Relaxed structures from a DFT study of interstitial V in VSi2 (P6222)

They can include metastable forms and reference structures, such as a clean host or a free molecule. Learned potentials proposed many of the starting structures, and made any amorphous part.

A periodic cell (Si108V55), relaxed in r2SCAN:
163
Lattice="0 0 12.6521 13.5893 0 0 -6.7947 11.7687 0" pbc="T T T"
Si 5.644 0.655 1.038
Si 10.127 0.664 1.027
V 7.91 1.977 1.031
Si 5.685 3.294 1.047
Si 10.194 3.315 1.019
Si -1.19 4.607 1.021
Si 7.898 4.567 1.03
V -3.402 5.9 1.02
V 1.132 5.911 1.046
V 5.653 5.888 1.046
Si -1.113 7.232 1.03
Si 7.975 7.193 1.021
Si -3.409 8.485 1.019
Si 1.1 8.506 1.047
V -1.125 9.822 1.031
Si -3.342 11.135 1.027
Si 1.141 11.144 1.038
Si 1.169 0.668 1.072
V 3.399 1.978 1.055
V 12.414 1.978 1.059
Si 1.162 3.337 1.054
Si 3.373 4.581 1.051
Si 3.412 7.218 1.051
Si 5.622 8.463 1.054
V -5.63 9.821 1.059
V 3.386 9.821 1.055
Si 5.616 11.131 1.071
Si 11.207 2.701 3.142
Si -2.291 5.267 3.146
Si 9.076 6.532 3.146
Si -4.423 9.098 3.142
V -0.004 0.015 3.157
V 2.396 0.015 3.156
V 6.79 0.015 3.156
V 11.184 0.016 3.156
Si 4.568 1.292 3.161
Si 9.012 1.292 3.151
Si -0.005 2.095 3.156
Si 6.79 2.634 3.156
Si 2.372 2.701 3.17
V 4.531 3.936 3.162
V 9.048 3.936 3.15
V -0.005 4.231 3.156
Si 6.79 5.125 3.156
Si 2.281 5.267 3.167
Si 4.504 6.532 3.167
Si -0.005 6.674 3.156
V 6.79 7.568 3.157
V -2.264 7.863 3.15
V 2.254 7.863 3.162
Si 4.411 9.098 3.17
Si -0.005 9.165 3.156
Si 6.788 9.704 3.155
Si -2.227 10.507 3.151
Si 2.217 10.507 3.161
Si 12.41 0.669 5.241
Si -5.625 11.13 5.241
Si 3.452 0.664 5.285
Si 7.936 0.655 5.274
V 1.165 1.978 5.253
V 5.669 1.977 5.282
V 10.181 1.978 5.257
Si -1.173 3.337 5.258
Si 3.385 3.315 5.293
Si 7.894 3.294 5.266
Si 1.18 4.607 5.292
Si 5.682 4.567 5.283
Si 10.206 4.582 5.261
V -1.142 5.911 5.267
V 3.392 5.9 5.293
V 7.926 5.888 5.267
Si -3.421 7.218 5.261
Si 1.103 7.233 5.283
Si 5.604 7.192 5.292
Si -1.11 8.506 5.266
Si 3.399 8.485 5.293
Si 7.957 8.462 5.258
V -3.396 9.821 5.257
V 1.116 9.822 5.282
V 5.62 9.821 5.253
Si -1.151 11.144 5.274
Si 3.332 11.135 5.285
Si 1.097 0.65 7.357
Si 5.63 0.653 7.382
Si 10.161 0.659 7.376
V -1.13 1.979 7.352
V 3.39 1.979 7.381
V 7.922 1.976 7.379
Si 1.152 3.298 7.38
Si 5.684 3.297 7.384
Si 10.217 3.3 7.369
Si -1.157 4.584 7.376
Si 3.367 4.58 7.395
Si 7.898 4.573 7.375
V -3.402 5.9 7.37
V 1.13 5.903 7.386
V 5.655 5.896 7.386
Si -1.113 7.226 7.375
Si 3.418 7.219 7.395
Si 7.942 7.215 7.376
Si -3.433 8.499 7.369
Si 1.101 8.503 7.384
Si 5.633 8.501 7.38
V -1.137 9.823 7.379
V 3.395 9.82 7.381
V 7.914 9.82 7.352
Si -3.377 11.14 7.376
Si 1.154 11.146 7.382
Si 5.688 11.149 7.357
V 2.253 0.015 9.482
V 6.79 0.015 9.482
V 11.326 0.015 9.482
Si -0.005 1.288 9.482
Si 4.521 1.292 9.484
Si 9.058 1.292 9.48
Si 2.254 2.656 9.491
Si 6.79 2.657 9.482
Si 11.325 2.656 9.474
V -0.005 3.94 9.482
V 4.523 3.933 9.489
V 9.056 3.933 9.476
Si -2.269 5.215 9.473
Si 2.259 5.215 9.491
Si 6.79 5.21 9.482
Si -0.005 6.589 9.482
Si 4.526 6.584 9.491
Si 9.053 6.584 9.473
V -2.271 7.866 9.476
V 2.261 7.866 9.489
V 6.79 7.859 9.482
Si -4.54 9.143 9.474
Si -0.005 9.142 9.482
Si 4.53 9.143 9.491
Si -2.273 10.507 9.48
Si 2.263 10.507 9.484
Si 6.79 10.511 9.482
Si 3.418 0.659 11.588
Si 7.949 0.653 11.583
Si 12.482 0.65 11.607
V 1.12 1.979 11.612
V 5.658 1.976 11.585
V 10.19 1.979 11.584
Si -1.162 3.298 11.584
Si 3.362 3.3 11.596
Si 7.896 3.297 11.58
Si 1.147 4.584 11.589
Si 5.681 4.573 11.59
Si 10.212 4.58 11.569
V -1.14 5.903 11.579
V 3.392 5.9 11.595
V 7.924 5.896 11.579
Si -3.427 7.219 11.569
Si 1.104 7.226 11.59
Si 5.638 7.215 11.588
Si -1.111 8.503 11.58
Si 3.423 8.499 11.596
Si 7.947 8.501 11.584
V -3.405 9.82 11.584
V 1.127 9.823 11.585
V 5.665 9.82 11.612
Si -5.697 11.149 11.607
Si -1.164 11.146 11.583
Si 3.367 11.14 11.588
